Relaxed structures: Fm-3m RbI(100) on F-43m ZnS(110)

3 cells of RbI(100) on 4 of ZnS(110), with [001] along [1-10]; the film is strained by +3.8% and −2.1% in the plane and +0.1% along its normal. The learned potential PET-MAD placed the film on the substrate, for up to three pairs of terminations. DFT then relaxed up to 6 Å on each side of the interface, with the rest of the substrate held and the rest of the film rigid, and the same atoms of each slab alone.

The interface (15 I, 15 Rb, 40 S and 40 Zn atoms), relaxed in r2SCAN+rVV10:
110
Lattice="-7.595 0 0 -3.7975 -10.7409 0 0 0 48" pbc="T T F"
S -7.597 -6.62 6.531
S -3.799 -6.62 6.531
S -7.597 -1.25 6.531
S -3.799 -1.25 6.531
Zn -9.497 -7.673 7.096
Zn -5.699 -7.673 7.096
Zn -5.699 -2.303 7.096
Zn -1.902 -2.303 7.096
Zn -7.593 -5.375 8.471
Zn -3.796 -5.375 8.471
Zn -7.593 -0.004 8.471
Zn -3.796 -0.004 8.471
S -9.493 -9.398 8.572
S -5.695 -9.398 8.572
S -5.695 -4.027 8.572
S -1.898 -4.027 8.572
S -7.594 -6.694 10.429
S -3.796 -6.694 10.429
S -7.594 -1.323 10.429
S -3.796 -1.323 10.429
Zn -9.493 -8.045 10.479
Zn -5.695 -8.045 10.479
Zn -5.695 -2.675 10.479
Zn -1.898 -2.675 10.479
S -9.494 -9.398 12.349
S -5.696 -9.398 12.349
Zn -7.595 -5.37 12.349
Zn -3.798 -5.37 12.349
S -5.696 -4.028 12.349
S -1.899 -4.028 12.349
Zn -3.798 0 12.349
Zn 0 0 12.349
Zn -9.494 -8.056 14.248
Zn -5.696 -8.056 14.248
S -7.595 -6.713 14.248
S -3.798 -6.713 14.248
Zn -5.696 -2.685 14.248
Zn -1.899 -2.685 14.248
S -7.595 -1.343 14.248
S -3.798 -1.343 14.248
S -9.494 -9.398 16.147
S -5.696 -9.398 16.147
Zn -7.595 -5.37 16.147
Zn -3.798 -5.37 16.147
S -5.696 -4.028 16.147
S -1.899 -4.028 16.147
Zn -3.798 0 16.147
Zn 0 0 16.147
Zn -9.494 -8.056 18.046
Zn -5.696 -8.056 18.046
S -7.595 -6.713 18.046
S -3.798 -6.713 18.046
Zn -5.696 -2.685 18.046
Zn -1.899 -2.685 18.046
S -7.595 -1.343 18.046
S -3.798 -1.343 18.046
Zn -7.595 -10.729 19.921
Zn -3.798 -10.735 19.945
Zn -7.596 -5.355 19.907
Zn -3.798 -5.359 19.931
S -9.498 -9.386 19.952
S -5.692 -9.386 19.952
S -5.696 -4.008 19.959
S -1.9 -4.008 19.959
S -7.596 -6.766 21.772
S -3.798 -1.336 21.841
Zn -9.539 -8.078 21.907
Zn -5.652 -8.077 21.907
S -3.798 -6.678 21.863
Zn -5.72 -2.667 21.898
Zn -1.876 -2.667 21.898
S -7.596 -1.316 21.858
Zn -7.597 -5.031 23.189
Zn -7.596 -10.284 23.255
Zn -3.8 -4.989 23.423
Zn -3.799 -10.635 23.689
S -9.52 -9.308 23.841
S -5.672 -9.307 23.84
S -5.742 -3.933 23.835
S -1.857 -3.933 23.835
I -7.601 -1.004 26.234
Rb -3.805 -8.123 26.71
Rb -3.806 -0.973 26.658
Rb -7.605 -4.558 26.879
I -3.805 -4.602 27.046
I -7.603 -8.082 27.052
I -3.806 -0.953 30.357
Rb -7.604 -0.923 30.415
Rb -7.605 -8.083 30.544
I -3.807 -8.134 30.452
I -7.603 -4.469 30.503
Rb -3.804 -4.55 30.56
I -7.601 -8.09 34.131
Rb -3.803 -8.09 34.131
Rb -7.601 -4.509 34.131
I -3.803 -4.509 34.131
I -7.601 -0.929 34.131
Rb -3.803 -0.929 34.131
Rb -7.589 -8.082 37.798
I -3.81 -8.088 37.792
I -7.608 -4.508 37.792
Rb -3.792 -4.501 37.798
Rb -7.589 -0.921 37.798
I -3.81 -0.927 37.792
Rb -3.803 -8.088 41.438
Rb -7.6 -4.508 41.438
Rb -3.803 -0.928 41.438
I -7.602 -8.089 41.463
I -3.804 -4.509 41.463
I -7.602 -0.928 41.463

The strained slab of Fm-3m RbI(100) alone (15 I and 15 Rb atoms), relaxed in r2SCAN+rVV10:
30
Lattice="-7.595 0 0 -3.7975 -10.7409 0 0 0 28" pbc="T T F"
I -7.606 -8.068 6.667
Rb -3.804 -8.072 6.721
Rb -7.604 -4.493 6.729
I -3.811 -4.49 6.674
I -7.606 -0.911 6.661
Rb -3.804 -0.91 6.708
Rb -7.599 -8.082 10.342
Rb -3.805 -4.496 10.346
Rb -7.599 -0.919 10.334
I -3.803 -0.916 10.348
I -3.802 -8.074 10.355
I -7.603 -4.5 10.358
I -7.599 -8.081 14.007
Rb -3.802 -8.081 14.007
Rb -7.6 -4.5 14.007
I -3.802 -4.5 14.007
I -7.6 -0.92 14.007
Rb -3.802 -0.92 14.007
Rb -7.588 -8.072 17.674
I -3.809 -8.079 17.668
I -7.607 -4.498 17.668
Rb -3.79 -4.492 17.674
Rb -7.588 -0.912 17.674
I -3.809 -0.918 17.668
I -7.6 -8.08 21.339
Rb -3.801 -8.079 21.314
Rb -7.599 -4.499 21.314
I -3.803 -4.5 21.339
I -7.6 -0.919 21.339
Rb -3.801 -0.919 21.314
